Relaxed structures: Cmcm Sr2Ta2O7(010) on Fd-3m Ge(110)

3 cells of Sr2Ta2O7(010) on 3 of Ge(110), with [10-1] along [1-1-2]; the film is strained by +1.2% and −0.5% in the plane and −0.1% along its normal. The learned potential PET-MAD placed the film on the substrate, for up to three pairs of terminations. DFT then relaxed up to 6 Å on each side of the interface, with the rest of the substrate held and the rest of the film rigid, and the same atoms of each slab alone.

The interface (66 Ge, 6 H, 84 O, 24 Sr and 24 Ta atoms), relaxed in r2SCAN+rVV10:
204
Lattice="4.0008 5.658 0 -8.0016 5.658 0 0 0 61.44" pbc="T T F"
H 0.011 1.942 6.606
H -6 5.136 6.603
H -1.999 5.136 6.603
H 2.002 5.136 6.603
H -3.99 7.6 6.606
H 0.011 7.6 6.606
Ge -3.997 2.852 7.848
Ge 0.004 2.852 7.848
Ge -1.997 4.229 7.848
Ge 2.004 4.229 7.848
Ge -3.997 8.509 7.848
Ge -1.997 9.887 7.848
Ge 0.004 1.418 9.819
Ge -5.998 5.659 9.82
Ge -1.997 5.659 9.82
Ge 2.004 5.659 9.82
Ge -3.997 7.076 9.819
Ge 0.004 7.076 9.819
Ge -3.999 2.829 11.822
Ge 0.002 2.829 11.822
Ge -5.999 4.246 11.822
Ge -1.998 4.246 11.822
Ge 2.003 4.246 11.822
Ge -3.999 8.487 11.822
Ge 0 1.415 13.823
Ge -6.001 5.658 13.823
Ge -2 5.658 13.823
Ge 2 5.658 13.823
Ge -4.001 7.072 13.823
Ge 0 7.072 13.823
Ge -4.001 2.829 15.823
Ge 0 2.829 15.823
Ge -6.001 4.244 15.823
Ge -2 4.244 15.823
Ge 2 4.244 15.823
Ge -4.001 8.487 15.823
Ge 0 1.415 17.824
Ge -6.001 5.658 17.824
Ge -2 5.658 17.824
Ge 2 5.658 17.824
Ge -4.001 7.072 17.824
Ge 0 7.072 17.824
Ge -4.001 2.829 19.824
Ge 0 2.829 19.824
Ge -6.001 4.244 19.824
Ge -2 4.244 19.824
Ge 2 4.244 19.824
Ge -4.001 8.487 19.824
Ge 0 1.415 21.824
Ge -6.001 5.658 21.824
Ge -2 5.658 21.824
Ge 2 5.658 21.824
Ge -4.001 7.072 21.824
Ge 0 7.072 21.824
Ge -0.018 2.824 23.799
Ge -1.995 4.261 23.789
Ge -4.029 8.52 23.8
Ge -1.989 9.891 23.835
Ge -3.974 2.82 23.866
Ge 1.97 4.266 23.88
Ge -1.999 5.695 25.732
Ge -0.008 1.454 25.798
Ge -6.077 5.629 25.836
Ge -4.047 7.03 25.773
Ge 0.002 7.097 25.94
Ge 2.004 5.647 25.963
Ge -3.906 8.749 27.477
Ge -3.947 3.256 27.646
Ge -1.846 4.496 27.784
Ge -0.227 2.623 27.895
Ge 1.808 3.967 27.941
Ge -6.022 4.541 28.103
O -3.634 2.839 29.911
O 1.723 4.659 29.876
O -4.877 6.809 30.16
Sr -1.582 1.449 30.381
Sr -2.954 5.314 30.507
O -2.219 7.627 30.539
O -7.6 5.772 30.596
O -0.956 3.823 30.688
Sr -4.164 9.073 30.854
Ta 0.577 4.367 31.428
Ta -6.079 6.302 31.434
Ta -0.725 8.156 31.389
O -5.257 4.425 31.704
O 0.141 6.318 31.674
O 1.408 2.58 31.791
O 2.222 4.938 32.92
O -3.154 3.065 32.958
O -4.503 6.837 32.99
O -1.743 7.77 33.218
O -0.385 4.071 33.263
O -7.057 5.9 33.267
Ta -1.894 3.507 34.302
Sr -5.214 4.441 34.339
Ta 3.44 5.391 34.306
Sr 0.121 6.351 34.34
Ta -3.228 7.268 34.315
Sr 1.446 2.559 34.37
O -1.249 1.613 34.492
O -2.59 5.377 34.511
O -3.91 9.153 34.49
O -3.224 3.03 35.805
O -0.561 3.979 35.807
O 2.11 4.917 35.805
O -7.229 5.865 35.807
O -4.558 6.803 35.805
O -1.895 7.751 35.807
O 1.44 2.562 37.089
O -5.228 4.448 37.089
O 0.107 6.334 37.089
Sr -1.225 1.619 37.269
Ta 0.776 4.447 37.295
Sr -2.559 5.391 37.269
Ta -5.892 6.333 37.295
Ta -0.558 8.219 37.295
Sr -3.892 9.164 37.269
O -3.186 3.064 38.509
O -0.596 3.945 38.51
O 2.148 4.95 38.509
O -7.264 5.83 38.51
O -4.52 6.837 38.509
O -1.929 7.717 38.51
O -1.224 1.62 39.88
O -2.558 5.392 39.88
O -3.892 9.164 39.88
Ta -1.892 3.507 40.154
Ta 3.442 5.394 40.154
Ta -3.226 7.279 40.154
O -3.166 3.043 41.427
O -0.618 3.97 41.427
O 2.168 4.929 41.427
O -7.286 5.856 41.427
O -4.5 6.815 41.427
O -1.951 7.742 41.427
Sr 1.443 2.563 41.581
Sr -5.225 4.449 41.581
Sr 0.109 6.335 41.581
Sr -1.892 3.505 43.605
Sr 3.442 5.391 43.605
Sr -3.226 7.277 43.605
O 0.169 2.098 43.761
O -3.952 4.912 43.764
O -1.165 5.87 43.761
O 1.383 6.798 43.764
O -5.285 8.684 43.764
O -2.498 9.642 43.761
Ta 1.441 2.562 45.035
Ta -5.227 4.448 45.035
Ta 0.108 6.334 45.035
O 0.777 4.448 45.308
O -5.891 6.334 45.308
O -0.557 8.22 45.308
O 0.15 2.119 46.681
O -3.93 4.889 46.68
O -1.183 5.891 46.681
O 1.404 6.775 46.68
O -5.264 8.661 46.68
O -2.517 9.664 46.681
Ta -1.224 1.619 47.895
Sr 0.776 4.448 47.92
Ta -2.558 5.391 47.895
Sr -5.892 6.334 47.92
Sr -0.558 8.22 47.92
Ta -3.892 9.164 47.895
O -1.891 3.505 48.099
O 3.443 5.391 48.099
O -3.224 7.277 48.099
O 0.106 2.093 49.386
O -3.891 4.917 49.384
O -1.228 5.865 49.386
O 1.443 6.803 49.384
O -5.225 8.688 49.384
O -2.562 9.637 49.386
O 0.774 4.448 50.668
O -5.894 6.334 50.668
O -0.56 8.22 50.668
Ta 1.446 2.558 50.868
Sr -1.885 3.504 50.873
Ta -5.222 4.444 50.868
Sr 3.449 5.39 50.873
Ta 0.113 6.33 50.868
Sr -3.219 7.276 50.873
O 0.081 2.08 52.097
O -3.86 4.932 52.094
O -1.253 5.852 52.097
O 1.474 6.818 52.094
O -5.194 8.704 52.094
O -2.586 9.624 52.097
O -1.889 3.506 53.478
O 3.446 5.392 53.478
O -3.222 7.278 53.478
Ta -1.222 1.618 53.819
Ta -2.556 5.39 53.819
Ta -3.89 9.162 53.819
Sr 0.776 4.449 54.456
Sr -5.892 6.335 54.456
Sr -0.558 8.221 54.456
O 0.136 2.097 54.935
O -3.919 4.908 54.929
O -1.197 5.869 54.935
O 1.415 6.794 54.929
O -5.253 8.68 54.929
O -2.531 9.641 54.935

The strained slab of Cmcm Sr2Ta2O7(010) alone (84 O, 24 Sr and 24 Ta atoms), relaxed in r2SCAN+rVV10:
132
Lattice="4.0008 5.658 0 -8.0016 5.658 0 0 0 38.4" pbc="T T F"
O -3.437 3.002 6.817
O 1.897 4.89 6.818
O -4.772 6.775 6.817
O -0.806 3.934 6.998
O -7.473 5.819 6.999
O -2.139 7.707 6.999
Sr -1.487 1.57 7.315
Sr -2.822 5.342 7.309
Sr -4.156 9.114 7.312
Ta 0.608 4.434 8.031
Ta -6.059 6.319 8.031
Ta -0.725 8.206 8.031
O 1.357 2.576 8.367
O -5.309 4.463 8.367
O 0.023 6.348 8.368
O -3.26 3.066 9.67
O 2.074 4.953 9.67
O -4.595 6.84 9.67
O -0.526 4.031 9.816
O -7.194 5.917 9.816
O -1.859 7.804 9.817
Sr 1.378 2.582 10.972
Ta -1.959 3.525 10.965
Sr -5.29 4.468 10.972
Ta 3.376 5.411 10.965
Sr 0.044 6.354 10.972
Ta -3.292 7.297 10.965
O -1.298 1.637 11.149
O -2.632 5.409 11.148
O -3.966 9.181 11.149
O -3.285 3.053 12.453
O -0.622 4.002 12.455
O 2.05 4.939 12.453
O -7.29 5.888 12.455
O -4.619 6.825 12.453
O -1.955 7.774 12.455
O 1.38 2.585 13.737
O -5.288 4.471 13.737
O 0.046 6.357 13.737
Sr -1.286 1.642 13.918
Ta 0.715 4.47 13.944
Sr -2.619 5.414 13.918
Ta -5.953 6.356 13.944
Ta -0.618 8.242 13.944
Sr -3.953 9.186 13.918
O -3.246 3.087 15.158
O -0.656 3.967 15.159
O 2.088 4.973 15.158
O -7.324 5.853 15.159
O -4.58 6.859 15.158
O -1.99 7.739 15.159
O -1.285 1.643 16.528
O -2.619 5.415 16.528
O -3.952 9.187 16.528
Ta -1.953 3.53 16.803
Ta 3.381 5.416 16.803
Ta -3.287 7.302 16.803
O -3.227 3.066 18.075
O -0.678 3.993 18.075
O 2.108 4.952 18.075
O -7.346 5.879 18.075
O -4.56 6.838 18.075
O -2.012 7.765 18.075
Sr 1.383 2.586 18.23
Sr -5.286 4.472 18.23
Sr 0.049 6.358 18.23
Sr -1.953 3.528 20.253
Sr 3.382 5.414 20.253
Sr -3.286 7.3 20.253
O 0.108 2.121 20.409
O -4.012 4.935 20.412
O -1.225 5.893 20.409
O 1.322 6.821 20.412
O -5.346 8.707 20.412
O -2.559 9.665 20.409
Ta 1.381 2.585 21.683
Ta -5.287 4.471 21.683
Ta 0.047 6.357 21.683
O 0.716 4.471 21.956
O -5.952 6.357 21.956
O -0.617 8.243 21.956
O 0.09 2.142 23.329
O -3.991 4.912 23.328
O -1.244 5.914 23.329
O 1.344 6.798 23.328
O -5.324 8.684 23.328
O -2.578 9.686 23.329
Ta -1.285 1.642 24.543
Ta -2.619 5.414 24.543
Ta -3.952 9.186 24.543
Sr 0.716 4.471 24.568
Sr -5.952 6.357 24.568
Sr -0.618 8.243 24.568
O -1.951 3.528 24.747
O 3.383 5.414 24.747
O -3.285 7.3 24.747
O 0.045 2.116 26.035
O -3.952 4.939 26.033
O -1.288 5.888 26.035
O 1.383 6.825 26.033
O -5.285 8.711 26.033
O -2.622 9.66 26.035
O 0.713 4.471 27.316
O -5.955 6.357 27.316
O -0.621 8.243 27.316
Ta 1.386 2.581 27.516
Sr -1.946 3.527 27.521
Ta -5.282 4.467 27.516
Sr 3.389 5.413 27.521
Ta 0.052 6.353 27.516
Sr -3.279 7.299 27.521
O 0.02 2.103 28.745
O -3.921 4.955 28.742
O -1.313 5.875 28.745
O 1.413 6.841 28.742
O -5.255 8.727 28.742
O -2.647 9.647 28.745
O -1.949 3.529 30.126
O 3.385 5.415 30.126
O -3.283 7.301 30.126
Ta -1.283 1.641 30.467
Ta -2.616 5.413 30.467
Ta -3.95 9.185 30.467
Sr 0.716 4.472 31.104
Sr -5.952 6.358 31.104
Sr -0.618 8.244 31.104
O 0.076 2.12 31.584
O -3.979 4.931 31.577
O -1.258 5.892 31.584
O 1.355 6.817 31.577
O -5.313 8.703 31.577
O -2.591 9.664 31.584
